Relaxed structures: C2/c Pd5B2(201) on Fm-3m Cu(111)

1 cell of Pd5B2(201) on 8 of Cu(111), with [010] along [10-1]; the film is strained by +1.7% and −2.1% in the plane and +0.4% along its normal. The learned potential PET-MAD placed the film on the substrate, for up to three pairs of terminations. DFT then relaxed up to 6 Å on each side of the interface, with the rest of the substrate held and the rest of the film rigid, and the same atoms of each slab alone.

The interface (12 B, 48 Cu and 30 Pd atoms), relaxed in r2SCAN+rVV10:
90
Lattice="-5.0479 0 0 2.5239 -8.7432 0 0 0 35.84" pbc="T T F"
Cu -1.261 -8.019 6.676
Cu 1.263 -8.019 6.676
Cu -2.523 -5.834 6.676
Cu 0.001 -5.834 6.676
Cu -3.785 -3.648 6.676
Cu -1.261 -3.648 6.676
Cu -2.523 -1.462 6.676
Cu 0.001 -1.462 6.676
Cu -2.524 -7.291 8.704
Cu 0 -7.291 8.704
Cu -1.262 -5.106 8.704
Cu 1.262 -5.106 8.704
Cu -2.524 -2.92 8.704
Cu 0 -2.92 8.704
Cu -3.786 -0.734 8.704
Cu -1.262 -0.734 8.704
Cu -2.519 -8.741 10.736
Cu 0.005 -8.741 10.736
Cu -1.257 -6.555 10.736
Cu 1.267 -6.555 10.736
Cu -2.519 -4.369 10.736
Cu 0.005 -4.369 10.736
Cu -3.781 -2.184 10.736
Cu -1.257 -2.184 10.736
Cu -1.259 -8 12.782
Cu 1.271 -7.992 12.781
Cu -2.506 -5.813 12.817
Cu 0.006 -5.805 12.805
Cu -3.773 -3.636 12.771
Cu -1.249 -3.644 12.801
Cu -2.503 -1.458 12.767
Cu 0.024 -1.45 12.765
Cu -0.02 -7.274 14.819
Cu 1.278 -5.062 14.847
Cu -2.529 -2.951 14.828
Cu 0.026 -2.918 14.823
Cu -3.733 -0.756 14.805
Cu -1.22 -0.738 14.77
Cu -2.518 -7.288 14.877
Cu -1.256 -5.119 14.957
Cu 0.125 -8.74 16.77
Cu 1.174 -6.448 16.785
Cu -1.308 -2.231 16.752
Cu -4.96 -0.139 16.803
Cu 0.015 -4.268 16.939
Cu -3.756 -2.199 16.96
Cu -1.34 -6.688 17.091
Cu -2.482 -4.418 17.085
Pd 1.666 -7.747 18.786
B -1.324 -3.843 18.874
Pd -3.323 -0.507 19.018
Pd -0.027 -5.56 19.056
Pd -0.733 -1.801 19.094
B -1.41 -7.295 19.332
Pd -3.302 -3.343 19.345
Pd -2.398 -5.758 20.43
B -4.336 -1.874 20.768
Pd -0.016 -7.44 21.004
Pd -0.61 -3.661 20.974
Pd -2.494 -8.644 21.137
B 0.71 -5.477 21.245
Pd -2.391 -1.494 21.5
Pd -3.3 -3.948 22.366
B -1.396 -0.003 22.771
Pd -0.717 -5.535 22.904
Pd 1.795 -6.726 22.992
Pd 0 -1.82 22.954
B -1.366 -3.562 23.178
Pd -0.83 -8.343 23.514
Pd -2.411 -2.073 24.343
B -1.867 -6.863 24.668
Pd 1.818 -8.658 24.868
Pd -2.535 -4.854 24.917
Pd 0.001 -3.631 24.894
B -4.347 -1.617 25.1
Pd 0.057 -6.391 25.421
Pd -3.264 -0.142 26.327
B 1.169 -4.91 26.622
Pd -2.671 -6.788 26.755
Pd -0.629 -1.745 26.81
Pd -3.16 -2.95 26.878
B 1.104 -8.677 27.416
Pd -0.719 -4.741 27.541
Pd 0.211 -7.119 28.525
B -1.724 -3.104 28.469
B -1.733 -6.476 28.571
Pd -2.318 -8.494 28.799
Pd -3.097 -4.882 28.765
Pd -2.371 -1.196 28.912
Pd 0.141 -2.676 29.203

The strained slab of C2/c Pd5B2(201) alone (12 B and 30 Pd atoms), relaxed in r2SCAN+rVV10:
42
Lattice="-5.0479 0 0 2.5239 -8.7432 0 0 0 24" pbc="T T F"
Pd 1.708 -7.781 6.741
Pd -0.102 -5.528 7.142
Pd -3.372 -0.543 7.079
Pd -0.872 -1.939 7.156
B -1.475 -3.959 7.33
B -1.456 -7.345 7.393
Pd -3.417 -3.34 7.531
Pd -2.449 -5.756 8.433
B -4.376 -1.788 8.679
Pd -0.025 -7.455 9.011
Pd 2.492 -8.642 9.169
Pd -0.608 -3.643 9.176
B 0.669 -5.49 9.296
Pd -2.451 -1.498 9.608
Pd -3.278 -3.994 10.461
B -1.396 -0.03 10.839
Pd -0.723 -5.583 10.985
Pd 0.01 -1.79 11.048
Pd 1.779 -6.747 11.059
B -1.361 -3.585 11.297
Pd -0.826 -8.343 11.577
Pd -2.408 -2.083 12.422
B -1.864 -6.873 12.748
Pd 1.822 -8.667 12.948
Pd -2.531 -4.863 12.996
Pd 0.004 -3.64 12.973
B -4.344 -1.626 13.18
Pd 0.06 -6.401 13.501
Pd -3.26 -0.151 14.406
B 1.172 -4.919 14.702
Pd -2.667 -6.798 14.835
Pd -0.626 -1.754 14.889
Pd -3.157 -2.959 14.958
B 1.108 -8.686 15.495
Pd -0.716 -4.75 15.621
B -1.721 -3.113 16.549
Pd 0.214 -7.128 16.605
B -1.729 -6.486 16.651
Pd -3.094 -4.891 16.844
Pd -2.315 -8.503 16.879
Pd -2.368 -1.205 16.991
Pd 0.144 -2.686 17.282

The interface (12 B, 48 Cu and 30 Pd atoms), relaxed in r2SCAN+rVV10:
90
Lattice="-5.0479 0 0 2.5239 -8.7432 0 0 0 36" pbc="T T F"
Cu -1.261 -8.019 6.519
Cu 1.263 -8.019 6.519
Cu -2.523 -5.834 6.519
Cu 0.001 -5.834 6.519
Cu -3.785 -3.648 6.519
Cu -1.261 -3.648 6.519
Cu -2.523 -1.462 6.519
Cu 0.001 -1.462 6.519
Cu -2.524 -7.291 8.547
Cu 0 -7.291 8.547
Cu -1.262 -5.106 8.547
Cu 1.262 -5.106 8.547
Cu -2.524 -2.92 8.547
Cu 0 -2.92 8.547
Cu -3.786 -0.734 8.547
Cu -1.262 -0.734 8.547
Cu -2.519 -8.741 10.579
Cu 0.005 -8.741 10.579
Cu -1.257 -6.555 10.579
Cu 1.267 -6.555 10.579
Cu -2.519 -4.369 10.579
Cu 0.005 -4.369 10.579
Cu -3.781 -2.184 10.579
Cu -1.257 -2.184 10.579
Cu -1.234 -8.007 12.619
Cu 1.291 -8.003 12.627
Cu -2.5 -5.824 12.621
Cu 0.011 -5.813 12.624
Cu -2.525 -1.473 12.607
Cu -0.003 -1.459 12.608
Cu -3.789 -3.636 12.662
Cu -1.267 -3.628 12.666
Cu -3.8 -0.768 14.603
Cu -1.308 -0.775 14.621
Cu -2.446 -7.314 14.694
Cu 0.054 -7.276 14.668
Cu -1.239 -5.091 14.69
Cu 1.317 -5.148 14.662
Cu -0.011 -2.871 14.733
Cu -2.572 -2.93 14.791
Cu 0.156 -4.353 16.591
Cu -0.072 -0.238 16.577
Cu -2.655 -0.04 16.576
Cu 1.435 -6.701 16.758
Cu -1.09 -6.465 16.774
Cu -2.549 -4.458 16.805
Cu -1.311 -2.325 16.862
Cu -3.814 -2.201 17.526
B -2.384 -5.94 18.53
Pd -1.674 -7.992 18.682
Pd -1.561 -0.546 18.713
Pd -0.953 -4.308 18.759
B -2.225 -2.476 18.913
Pd 0.701 -6.505 19.147
Pd -3.444 -4.011 19.693
B -0.231 -8.053 20.343
Pd -3.547 -1.274 20.47
Pd -1.649 -6.192 20.626
Pd -1 -2.432 20.651
B -0.191 -4.373 20.864
Pd 1.721 -8.377 21.161
Pd 0.803 -5.901 21.946
B 0.238 -1.161 22.305
Pd -0.899 -8.131 22.466
Pd -1.582 -4.337 22.528
Pd -4.077 -3.141 22.477
B -2.309 -6.302 22.775
Pd -1.716 -1.531 23.119
Pd 1.759 -7.818 23.922
B -2.759 -3.016 24.282
Pd -0.872 -6.265 24.43
Pd -4.117 -1.257 24.423
Pd -3.412 -5.02 24.504
B -0.197 -8.27 24.671
Pd -0.802 -3.479 24.975
Pd -1.654 -0.995 25.872
B 0.208 -5 26.159
Pd -1.551 -8.161 26.355
Pd -3.558 -3.082 26.396
Pd 0.964 -6.955 26.454
Pd -1.786 -5.293 26.882
B 0.164 -1.194 27.006
Pd -0.875 -2.758 27.968
B -2.731 -6.637 28.3
Pd 0.744 -4.997 28.279
B -2.85 -3.415 28.396
Pd -3.338 -1.372 28.449
Pd 1.727 -8.642 28.493
Pd -0.811 -7.264 28.779
Pd -1.909 -4.848 29.53

The strained slab of C2/c Pd5B2(201) alone (12 B and 30 Pd atoms), relaxed in r2SCAN+rVV10:
42
Lattice="-5.0479 0 0 2.5239 -8.7432 0 0 0 24" pbc="T T F"
Pd -1.803 -7.847 6.556
Pd -1.717 -0.598 6.598
Pd -1.054 -4.336 6.654
B -2.443 -5.862 6.773
Pd 0.686 -6.544 7.004
B -2.364 -2.491 7.009
Pd -3.461 -4.073 7.765
B -0.263 -8.127 8.099
Pd -3.639 -1.273 8.368
Pd -1.588 -6.239 8.638
Pd -1.039 -2.435 8.571
B -0.263 -4.39 8.777
Pd 1.662 -8.384 9.065
Pd 0.817 -5.899 9.895
B 0.222 -1.137 10.257
Pd -0.903 -8.173 10.408
Pd -4.108 -3.135 10.419
Pd -1.603 -4.331 10.47
B -2.313 -6.312 10.738
Pd -1.719 -1.547 11.054
Pd 1.752 -7.837 11.86
B -2.766 -3.035 12.22
Pd -0.879 -6.284 12.368
Pd -3.419 -5.039 12.442
Pd -4.125 -1.276 12.361
B -0.205 -8.289 12.609
Pd -0.81 -3.498 12.912
Pd -1.661 -1.014 13.809
B 0.201 -5.019 14.097
Pd -1.558 -8.18 14.293
Pd -3.566 -3.101 14.334
Pd 0.956 -6.974 14.392
Pd -1.793 -5.312 14.819
B 0.157 -1.213 14.944
Pd -0.882 -2.777 15.906
B -2.738 -6.656 16.238
Pd 0.736 -5.016 16.217
B -2.857 -3.434 16.334
Pd 1.72 -8.661 16.431
Pd -3.346 -1.391 16.387
Pd -0.818 -7.283 16.717
Pd -1.917 -4.867 17.468

The interface (12 B, 48 Cu and 30 Pd atoms), relaxed in r2SCAN+rVV10:
90
Lattice="-5.0479 0 0 2.5239 -8.7432 0 0 0 35.84" pbc="T T F"
Cu -1.261 -8.019 6.699
Cu 1.263 -8.019 6.699
Cu -2.523 -5.834 6.699
Cu 0.001 -5.834 6.699
Cu -3.785 -3.648 6.699
Cu -1.261 -3.648 6.699
Cu -2.523 -1.462 6.699
Cu 0.001 -1.462 6.699
Cu -2.524 -7.291 8.726
Cu 0 -7.291 8.726
Cu -1.262 -5.106 8.726
Cu 1.262 -5.106 8.726
Cu -2.524 -2.92 8.726
Cu 0 -2.92 8.726
Cu -3.786 -0.734 8.726
Cu -1.262 -0.734 8.726
Cu -2.519 -8.741 10.759
Cu 0.005 -8.741 10.759
Cu -1.257 -6.555 10.759
Cu 1.267 -6.555 10.759
Cu -2.519 -4.369 10.759
Cu 0.005 -4.369 10.759
Cu -3.781 -2.184 10.759
Cu -1.257 -2.184 10.759
Cu -1.246 -8.022 12.779
Cu 1.295 -8.027 12.763
Cu -2.518 -5.808 12.79
Cu 0.011 -5.811 12.773
Cu -3.784 -3.606 12.817
Cu -1.25 -3.601 12.81
Cu -2.507 -1.419 12.865
Cu 0.027 -1.436 12.891
Cu 0.058 -7.343 14.719
Cu -2.494 -7.322 14.776
Cu -1.234 -5.079 14.797
Cu 1.242 -5.083 14.819
Cu -2.54 -2.88 14.863
Cu -0.005 -2.915 14.961
Cu -1.218 -0.696 14.996
Cu -3.754 -0.703 15.05
Cu -1.119 -6.656 16.614
Cu 1.254 -6.622 16.701
Cu -2.5 -4.412 16.753
Cu -1.373 -2.187 16.928
Cu -3.866 -2.232 17.049
Cu -0.029 -4.423 17.143
Cu 0.075 -8.718 17.179
Cu -4.978 -0.004 17.27
Pd -2.342 -6.254 18.592
B -1.177 -7.912 19.032
Pd -3.248 -3.811 19.048
Pd -0.62 -2.531 19.249
Pd 0.163 -6.178 19.32
Pd -3.166 -1.119 19.361
B -1.288 -4.469 19.587
Pd 1.819 -8.466 19.817
Pd -2.28 -5.72 21.1
B -1.745 -1.018 21.138
Pd -0.586 -7.988 21.284
Pd 0.123 -4.258 21.298
B 0.756 -6.244 21.516
Pd -2.381 -2.963 21.467
Pd 0.227 -1.467 21.831
Pd 1.786 -7.721 22.717
B -3.807 -2.848 23.148
Pd -0.595 -6.136 23.288
Pd -2.441 -1.077 23.323
Pd -3.213 -4.847 23.441
B -1.301 -8.083 23.508
Pd -0.732 -3.316 23.855
Pd 0.201 -0.843 24.656
B -1.738 -4.797 24.998
Pd -2.474 -6.79 25.219
Pd 0.036 -8.035 25.307
Pd -3.117 -2.938 25.308
B -1.719 -1.274 25.488
Pd 0.164 -5.261 25.827
Pd -0.615 -2.758 26.673
B 1.29 -6.754 26.938
Pd 2.075 -8.7 27.127
Pd -2.495 -4.905 27.078
Pd -2.89 -1.113 27.392
B -3.768 -2.97 27.724
Pd -0.507 -7.013 28.014
B -1.648 -8.597 28.684
Pd 0.371 -4.556 28.811
B -1.556 -5.255 28.906
Pd -2.938 -6.813 29.066
Pd -2.187 -3.28 29.165
Pd 0.228 -1.736 29.172

The strained slab of C2/c Pd5B2(201) alone (12 B and 30 Pd atoms), relaxed in r2SCAN+rVV10:
42
Lattice="-5.0479 0 0 2.5239 -8.7432 0 0 0 24" pbc="T T F"
Pd -2.207 -6.226 6.562
Pd -3.239 -3.798 7.325
Pd -0.747 -2.399 7.624
B -1.246 -7.668 7.665
Pd -3.244 -0.965 7.666
Pd 0.23 -6.09 7.757
B -1.332 -4.413 7.804
Pd 1.836 -8.291 8.168
Pd -2.263 -5.756 9.207
B -1.729 -1.1 9.187
Pd 0.058 -4.146 9.595
Pd -0.541 -7.976 9.67
Pd -2.469 -2.938 9.761
B 0.787 -6.104 9.899
Pd 0.175 -1.369 10.168
Pd 1.797 -7.629 11.043
B -3.826 -2.782 11.453
Pd -0.624 -6.064 11.571
Pd -2.428 -1.057 11.636
Pd -3.195 -4.809 11.668
B -1.284 -8.044 11.818
Pd -0.747 -3.276 12.15
Pd 0.191 -0.81 12.947
B -1.748 -4.764 13.289
Pd -2.484 -6.758 13.51
Pd 0.027 -8.003 13.599
Pd -3.127 -2.906 13.599
B -1.729 -1.241 13.78
Pd 0.154 -5.228 14.118
Pd -0.624 -2.725 14.964
B 1.28 -6.722 15.229
Pd 2.066 -8.668 15.418
Pd -2.505 -4.873 15.37
Pd -2.9 -1.08 15.684
B -3.778 -2.938 16.015
Pd -0.517 -6.98 16.305
B -1.658 -8.565 16.975
Pd 0.362 -4.524 17.102
B -1.566 -5.223 17.197
Pd -2.948 -6.78 17.358
Pd -2.197 -3.247 17.456
Pd 0.218 -1.704 17.463
